Relaxed structures: I-42m Zr3GeO8(001) on F-43m BAs(110)

2 cells of Zr3GeO8(001) on 3 of BAs(110), with [010] along [001]; the film is strained by +1.2% and −4.6% in the plane and +1.7% along its normal. The learned potential PET-MAD placed the film on the substrate, for up to three pairs of terminations. DFT then relaxed up to 6 Å on each side of the interface, with the rest of the substrate held and the rest of the film rigid, and the same atoms of each slab alone.

The interface (42 As, 42 B, 8 Ge, 64 O and 24 Zr atoms), relaxed in r2SCAN+rVV10:
180
Lattice="0 4.7805 0 -10.1409 0 0 0 0 57.6" pbc="T T F"
As -6.764 1.116 6.753
As -3.384 1.116 6.753
As -0.003 1.116 6.753
B -8.454 2.119 7.28
B -5.073 2.119 7.28
B -1.693 2.119 7.28
As -8.451 3.611 8.594
As -5.071 3.611 8.594
As -1.69 3.611 8.594
B -6.762 4.776 8.579
B -3.381 4.776 8.579
B -0.001 4.776 8.579
As -10.138 1.188 10.28
As -6.758 1.188 10.28
As -3.378 1.188 10.28
B -8.448 2.383 10.297
B -5.068 2.383 10.297
B -1.688 2.383 10.297
B -6.761 0 11.972
B -3.38 0 11.972
B 0 0 11.972
As -8.451 3.585 11.972
As -5.07 3.585 11.972
As -1.69 3.585 11.972
As -6.761 1.195 13.662
As -3.38 1.195 13.662
As 0 1.195 13.662
B -8.451 2.39 13.662
B -5.07 2.39 13.662
B -1.69 2.39 13.662
B -6.761 0 15.353
B -3.38 0 15.353
B 0 0 15.353
As -8.451 3.585 15.353
As -5.07 3.585 15.353
As -1.69 3.585 15.353
As -6.761 1.195 17.043
As -3.38 1.195 17.043
As 0 1.195 17.043
B -8.451 2.39 17.043
B -5.07 2.39 17.043
B -1.69 2.39 17.043
B -6.761 0 18.733
B -3.38 0 18.733
B 0 0 18.733
As -8.451 3.585 18.733
As -5.07 3.585 18.733
As -1.69 3.585 18.733
As -6.761 1.195 20.423
As -3.38 1.195 20.423
As 0 1.195 20.423
B -8.451 2.39 20.423
B -5.07 2.39 20.423
B -1.69 2.39 20.423
B -6.761 0 22.113
B -3.38 0 22.113
B 0 0 22.113
As -8.451 3.585 22.113
As -5.07 3.585 22.113
As -1.69 3.585 22.113
As -6.761 1.195 23.803
As -3.38 1.195 23.803
As 0 1.195 23.803
B -8.451 2.39 23.803
B -5.07 2.39 23.803
B -1.69 2.39 23.803
B -10.135 0.001 25.497
B -3.377 0.002 25.502
As -8.444 3.578 25.482
As -5.079 3.576 25.485
As -1.681 3.606 25.475
B -6.759 4.771 25.504
B -8.425 2.363 27.132
B -5.103 2.353 27.146
As -6.767 1.141 27.232
As -10.114 1.208 27.191
As -3.372 1.241 27.175
B -1.667 2.413 27.168
As -1.693 3.755 28.719
As -8.413 3.456 28.85
As -5.07 3.573 28.751
B -10.012 0.005 28.926
B -3.499 0.039 28.859
B -6.793 4.76 28.987
O -9.83 0.639 30.242
O -3.747 0.614 30.162
O -1.575 2.787 30.347
Zr -7.828 1.484 30.876
O -6.135 2.317 30.93
Zr -5.42 4.081 31.396
Zr -2.81 1.666 31.537
Zr -0.206 3.892 31.577
O -8.808 2.84 32.237
O -7.062 0.221 32.255
O -3.766 3.174 32.342
O -1.809 0.154 32.363
O -4.306 0.678 33.011
O -9.48 0.375 33.093
O -1.302 2.613 33.069
O -6.224 2.958 33.293
Ge -0.238 1.555 34.034
Ge -5.333 1.683 34.047
Zr -7.851 3.996 33.98
Zr -2.813 4.027 34.053
O -6.407 0.617 34.943
O -9.336 2.653 34.917
O -1.35 0.58 34.987
O -4.205 2.643 35.014
O -8.87 0.204 35.695
O -3.794 0.203 35.689
O -1.797 3.047 35.707
O -6.913 3.091 35.769
Zr -5.324 4.006 36.605
Zr -0.254 4.006 36.605
Zr -7.859 1.617 36.747
Zr -2.788 1.617 36.747
O -6.303 0.653 37.642
O -1.232 0.653 37.642
O -9.416 2.579 37.642
O -4.345 2.579 37.642
O -8.91 0.28 38.392
O -3.84 0.28 38.392
O -6.808 2.953 38.391
O -1.738 2.953 38.391
Zr -5.324 1.616 39.333
Zr -0.253 1.616 39.333
Ge -7.859 4.007 39.335
Ge -2.789 4.007 39.335
O -6.805 0.282 40.277
O -1.734 0.282 40.277
O -8.911 2.949 40.276
O -3.841 2.949 40.276
O -9.42 0.657 41.025
O -4.349 0.657 41.025
O -6.296 2.573 41.03
O -1.226 2.573 41.03
Zr -7.86 1.616 41.921
Zr -2.789 1.616 41.921
Zr -5.324 4.007 42.062
Zr -0.253 4.007 42.062
O -6.881 0.189 42.957
O -1.81 0.189 42.957
O -8.838 3.043 42.958
O -3.767 3.043 42.958
O -9.344 0.563 43.707
O -4.273 0.563 43.707
O -6.375 2.671 43.708
O -1.304 2.671 43.708
Zr -7.859 4.006 44.649
Zr -2.788 4.006 44.649
Ge -5.324 1.617 44.651
Ge -0.254 1.617 44.651
O -6.376 0.558 45.592
O -1.306 0.558 45.592
O -9.34 2.672 45.593
O -4.27 2.672 45.593
O -8.816 0.196 46.374
O -3.746 0.196 46.374
O -6.901 3.036 46.373
O -1.83 3.036 46.373
Zr -5.324 4.007 47.2
Zr -0.254 4.007 47.2
Zr -7.861 1.617 47.447
Zr -2.79 1.617 47.447
O -6.269 0.647 48.241
O -1.199 0.647 48.241
O -9.452 2.585 48.239
O -4.382 2.585 48.239
O -8.867 0.338 49.198
O -3.796 0.338 49.198
O -6.852 2.897 49.2
O -1.782 2.897 49.2
Zr -5.326 1.617 49.928
Zr -0.255 1.617 49.928
Ge -7.861 4.007 50.177
Ge -2.79 4.007 50.177
O -6.643 0.314 50.895
O -1.572 0.314 50.895
O -9.08 2.922 50.895
O -4.01 2.922 50.895

The strained slab of I-42m Zr3GeO8(001) alone (8 Ge, 64 O and 24 Zr atoms), relaxed in r2SCAN+rVV10:
96
Lattice="0 4.7805 0 -10.1409 0 0 0 0 33.6" pbc="T T F"
O -9.12 0.402 6.553
O -4.049 0.402 6.553
O -6.364 2.632 6.552
O -1.294 2.633 6.552
Zr -7.742 1.517 7.469
Zr -2.671 1.517 7.468
Zr -5.207 3.907 7.577
Zr -0.136 3.908 7.577
O -6.744 0.108 8.443
O -1.673 0.108 8.443
O -8.741 2.925 8.444
O -3.671 2.925 8.444
O -9.221 0.448 9.274
O -4.151 0.447 9.274
O -6.264 2.586 9.273
O -1.194 2.586 9.273
Ge -5.208 1.517 10.189
Ge -0.138 1.517 10.189
Zr -7.744 3.907 10.177
Zr -2.673 3.907 10.177
O -6.268 0.454 11.112
O -1.197 0.454 11.112
O -9.219 2.579 11.114
O -4.148 2.579 11.114
O -8.723 0.09 11.883
O -3.653 0.09 11.883
O -6.765 2.942 11.879
O -1.694 2.942 11.879
Zr -5.213 3.909 12.769
Zr -0.143 3.909 12.769
Zr -7.748 1.521 12.911
Zr -2.678 1.521 12.911
O -6.192 0.557 13.806
O -1.121 0.557 13.806
O -9.305 2.483 13.806
O -4.234 2.483 13.806
O -8.799 0.184 14.556
O -3.729 0.184 14.556
O -6.697 2.856 14.555
O -1.627 2.856 14.555
Zr -5.213 1.52 15.497
Zr -0.142 1.52 15.497
Ge -7.748 3.91 15.499
Ge -2.678 3.91 15.499
O -6.694 0.185 16.441
O -1.623 0.185 16.441
O -8.8 2.852 16.44
O -3.73 2.852 16.44
O -9.309 0.56 17.189
O -4.238 0.56 17.189
O -6.185 2.476 17.194
O -1.115 2.476 17.194
Zr -7.749 1.519 18.085
Zr -2.678 1.519 18.085
Zr -5.213 3.911 18.226
Zr -0.142 3.911 18.226
O -6.77 0.092 19.121
O -1.699 0.092 19.121
O -8.727 2.947 19.121
O -3.656 2.947 19.121
O -9.232 0.466 19.87
O -4.162 0.466 19.87
O -6.264 2.574 19.872
O -1.194 2.574 19.872
Ge -5.213 1.52 20.815
Ge -0.143 1.52 20.815
Zr -7.748 3.91 20.813
Zr -2.678 3.91 20.813
O -6.265 0.462 21.756
O -1.194 0.462 21.756
O -9.229 2.575 21.756
O -4.159 2.575 21.756
O -8.705 0.1 22.538
O -3.635 0.1 22.538
O -6.79 2.939 22.537
O -1.719 2.939 22.537
Zr -5.213 3.91 23.364
Zr -0.143 3.91 23.364
Zr -7.75 1.52 23.61
Zr -2.679 1.52 23.61
O -6.158 0.551 24.405
O -1.088 0.551 24.405
O -9.341 2.489 24.403
O -4.271 2.489 24.403
O -8.756 0.242 25.362
O -3.686 0.242 25.362
O -6.741 2.8 25.364
O -1.671 2.8 25.364
Zr -5.215 1.521 26.092
Zr -0.144 1.521 26.092
Ge -7.75 3.911 26.341
Ge -2.679 3.911 26.341
O -6.532 0.217 27.059
O -1.461 0.217 27.059
O -8.969 2.826 27.058
O -3.899 2.826 27.058

The interface (42 As, 42 B, 8 Ge, 64 O and 24 Zr atoms), relaxed in r2SCAN+rVV10:
180
Lattice="0 4.7805 0 -10.1409 0 0 0 0 57.6" pbc="T T F"
As -6.764 1.116 6.657
As -3.384 1.116 6.657
As -0.003 1.116 6.657
B -8.454 2.119 7.184
B -5.073 2.119 7.184
B -1.693 2.119 7.184
As -8.451 3.611 8.499
As -5.071 3.611 8.499
As -1.69 3.611 8.499
B -6.762 4.776 8.483
B -3.381 4.776 8.483
B -0.001 4.776 8.483
As -10.138 1.188 10.185
As -6.758 1.188 10.185
As -3.378 1.188 10.185
B -8.448 2.383 10.201
B -5.068 2.383 10.201
B -1.688 2.383 10.201
B -6.761 0 11.877
B -3.38 0 11.877
B 0 0 11.877
As -8.451 3.585 11.877
As -5.07 3.585 11.877
As -1.69 3.585 11.877
As -6.761 1.195 13.567
As -3.38 1.195 13.567
As 0 1.195 13.567
B -8.451 2.39 13.567
B -5.07 2.39 13.567
B -1.69 2.39 13.567
B -6.761 0 15.257
B -3.38 0 15.257
B 0 0 15.257
As -8.451 3.585 15.257
As -5.07 3.585 15.257
As -1.69 3.585 15.257
As -6.761 1.195 16.947
As -3.38 1.195 16.947
As 0 1.195 16.947
B -8.451 2.39 16.947
B -5.07 2.39 16.947
B -1.69 2.39 16.947
B -6.761 0 18.637
B -3.38 0 18.637
B 0 0 18.637
As -8.451 3.585 18.637
As -5.07 3.585 18.637
As -1.69 3.585 18.637
As -6.761 1.195 20.328
As -3.38 1.195 20.328
As 0 1.195 20.328
B -8.451 2.39 20.328
B -5.07 2.39 20.328
B -1.69 2.39 20.328
B -6.761 0 22.018
B -3.38 0 22.018
B 0 0 22.018
As -8.451 3.585 22.018
As -5.07 3.585 22.018
As -1.69 3.585 22.018
As -6.761 1.195 23.708
As -3.38 1.195 23.708
As 0 1.195 23.708
B -8.451 2.39 23.708
B -5.07 2.39 23.708
B -1.69 2.39 23.708
B -3.379 4.741 25.336
B -10.13 0.019 25.432
B -6.772 0.007 25.426
As -8.451 3.585 25.429
As -5.071 3.577 25.382
As -1.686 3.594 25.366
As -3.356 1.133 27.032
B -5.033 2.303 26.997
B -1.723 2.364 26.98
As -6.757 1.221 27.136
As -0.017 1.258 27.14
B -8.453 2.455 27.182
B -3.329 4.429 28.396
As -5.057 3.421 28.699
B -0.144 0.029 28.781
As -1.627 3.403 28.756
As -8.463 3.81 28.789
B -6.59 4.773 28.801
O -6.079 0.473 30.097
O -0.394 0.389 30.245
O -3.298 1.799 30.529
O -8.468 1.825 30.679
Ge -1.817 1.077 31.11
Ge -7.071 1.131 31.357
Zr -4.295 3.329 31.368
Zr -9.416 3.408 31.386
O -2.638 4.515 31.984
O -0.899 2.193 32.144
O -5.969 2.236 32.172
O -7.823 4.593 32.259
O -5.258 4.476 32.98
O -0.233 4.458 33.044
O -3.437 2.397 33.118
O -8.476 2.431 33.188
Zr -1.79 3.42 33.817
Zr -6.84 3.461 33.877
Zr -9.439 1.018 34.212
Zr -4.381 1.024 34.212
O -6.006 1.965 34.972
O -0.931 1.986 34.962
O -7.895 4.754 35.022
O -2.818 4.758 34.953
O -5.439 4.442 35.74
O -8.478 2.248 35.846
O -3.411 2.253 35.828
O -0.369 4.468 35.772
Zr -6.962 0.986 36.708
Zr -1.892 0.986 36.708
Ge -9.498 3.377 36.71
Ge -4.427 3.377 36.71
O -5.479 2.318 37.651
O -0.409 2.318 37.651
O -8.443 4.432 37.652
O -3.373 4.432 37.652
O -5.988 0.026 38.4
O -0.917 0.026 38.4
O -7.935 1.942 38.405
O -2.864 1.942 38.405
Zr -9.498 0.985 39.296
Zr -4.428 0.985 39.296
Zr -6.962 3.377 39.437
Zr -1.892 3.377 39.437
O -5.406 2.413 40.332
O -0.335 2.413 40.332
O -8.519 4.339 40.332
O -3.449 4.339 40.332
O -8.013 2.04 41.083
O -2.943 2.04 41.083
O -5.911 4.713 41.081
O -0.841 4.713 41.081
Ge -6.963 0.986 42.026
Ge -1.892 0.986 42.026
Zr -9.497 3.376 42.024
Zr -4.427 3.376 42.024
O -5.908 2.042 42.967
O -0.838 2.042 42.967
O -8.014 4.709 42.967
O -2.944 4.709 42.967
O -8.523 2.417 43.716
O -3.452 2.417 43.716
O -5.399 4.333 43.721
O -0.329 4.333 43.721
Zr -6.963 3.376 44.612
Zr -1.892 3.376 44.612
Zr -9.497 0.987 44.753
Zr -4.427 0.987 44.753
O -7.941 0.023 45.648
O -2.871 0.023 45.648
O -5.984 1.949 45.648
O -0.913 1.949 45.648
O -8.435 2.314 46.41
O -3.365 2.314 46.41
O -5.49 4.441 46.411
O -0.42 4.441 46.411
Zr -6.963 0.987 47.349
Zr -1.893 0.987 47.349
Ge -9.498 3.377 47.331
Ge -4.427 3.377 47.331
O -5.477 2.304 48.251
O -0.406 2.304 48.251
O -8.449 4.452 48.251
O -3.378 4.452 48.251
O -5.967 0.006 49.081
O -0.896 0.006 49.081
O -7.959 1.972 49.081
O -2.888 1.972 49.081
Zr -9.498 0.989 49.941
Zr -4.428 0.989 49.941
Zr -6.964 3.38 50.058
Zr -1.893 3.38 50.058
O -5.592 2.257 50.981
O -0.521 2.257 50.981
O -8.334 4.505 50.981
O -3.263 4.505 50.981

The strained slab of I-42m Zr3GeO8(001) alone (8 Ge, 64 O and 24 Zr atoms), relaxed in r2SCAN+rVV10:
96
Lattice="0 4.7805 0 -10.1409 0 0 0 0 33.6" pbc="T T F"
O -7.936 2.056 6.545
O -2.865 2.055 6.545
O -5.49 4.668 6.548
O -0.419 4.668 6.548
Ge -6.719 0.971 7.248
Ge -1.648 0.97 7.247
Zr -9.267 3.35 7.509
Zr -4.196 3.35 7.509
O -7.72 4.615 8.195
O -2.65 4.615 8.195
O -5.721 2.053 8.27
O -0.65 2.053 8.27
O -8.354 2.385 9.203
O -3.283 2.385 9.203
O -5.15 4.32 9.218
O -0.079 4.32 9.218
Zr -6.83 3.478 9.973
Zr -1.76 3.478 9.973
Zr -9.451 1.08 10.251
Zr -4.381 1.08 10.251
O -7.898 0.021 11.054
O -2.827 0.021 11.054
O -5.999 1.997 11.059
O -0.928 1.997 11.059
O -8.489 2.296 11.896
O -3.418 2.296 11.896
O -5.463 4.49 11.853
O -0.393 4.49 11.853
Zr -6.978 1.015 12.787
Zr -1.908 1.015 12.787
Ge -9.514 3.406 12.789
Ge -4.444 3.406 12.789
O -5.495 2.348 13.73
O -0.425 2.348 13.73
O -8.46 4.461 13.73
O -3.389 4.461 13.73
O -6.004 0.056 14.479
O -0.933 0.056 14.479
O -7.951 1.972 14.484
O -2.88 1.972 14.484
Zr -9.514 1.015 15.374
Zr -4.444 1.015 15.374
Zr -6.978 3.406 15.516
Zr -1.908 3.406 15.516
O -5.422 2.442 16.411
O -0.352 2.442 16.411
O -8.535 4.369 16.411
O -3.465 4.369 16.411
O -8.03 2.07 17.161
O -2.959 2.07 17.161
O -5.928 4.742 17.16
O -0.857 4.742 17.16
Ge -6.979 1.016 18.105
Ge -1.908 1.016 18.105
Zr -9.514 3.406 18.102
Zr -4.443 3.406 18.102
O -5.924 2.071 19.046
O -0.854 2.071 19.046
O -8.03 4.738 19.046
O -2.96 4.738 19.046
O -8.539 2.446 19.794
O -3.469 2.446 19.794
O -5.416 4.362 19.799
O -0.345 4.362 19.799
Zr -6.979 3.405 20.69
Zr -1.909 3.405 20.69
Zr -9.514 1.016 20.832
Zr -4.443 1.016 20.832
O -7.957 0.052 21.727
O -2.887 0.052 21.727
O -6 1.978 21.727
O -0.93 1.978 21.727
O -8.451 2.344 22.488
O -3.381 2.344 22.488
O -5.507 4.47 22.489
O -0.436 4.47 22.489
Zr -6.98 1.016 23.427
Zr -1.909 1.016 23.427
Ge -9.514 3.407 23.41
Ge -4.444 3.407 23.41
O -5.493 2.334 24.33
O -0.422 2.334 24.33
O -8.465 4.481 24.33
O -3.394 4.481 24.33
O -5.983 0.035 25.159
O -0.913 0.035 25.159
O -7.975 2.002 25.159
O -2.905 2.002 25.159
Zr -9.514 1.018 26.02
Zr -4.444 1.018 26.02
Zr -6.98 3.409 26.137
Zr -1.91 3.409 26.137
O -5.608 2.287 27.059
O -0.537 2.287 27.059
O -8.35 4.534 27.06
O -3.279 4.534 27.06
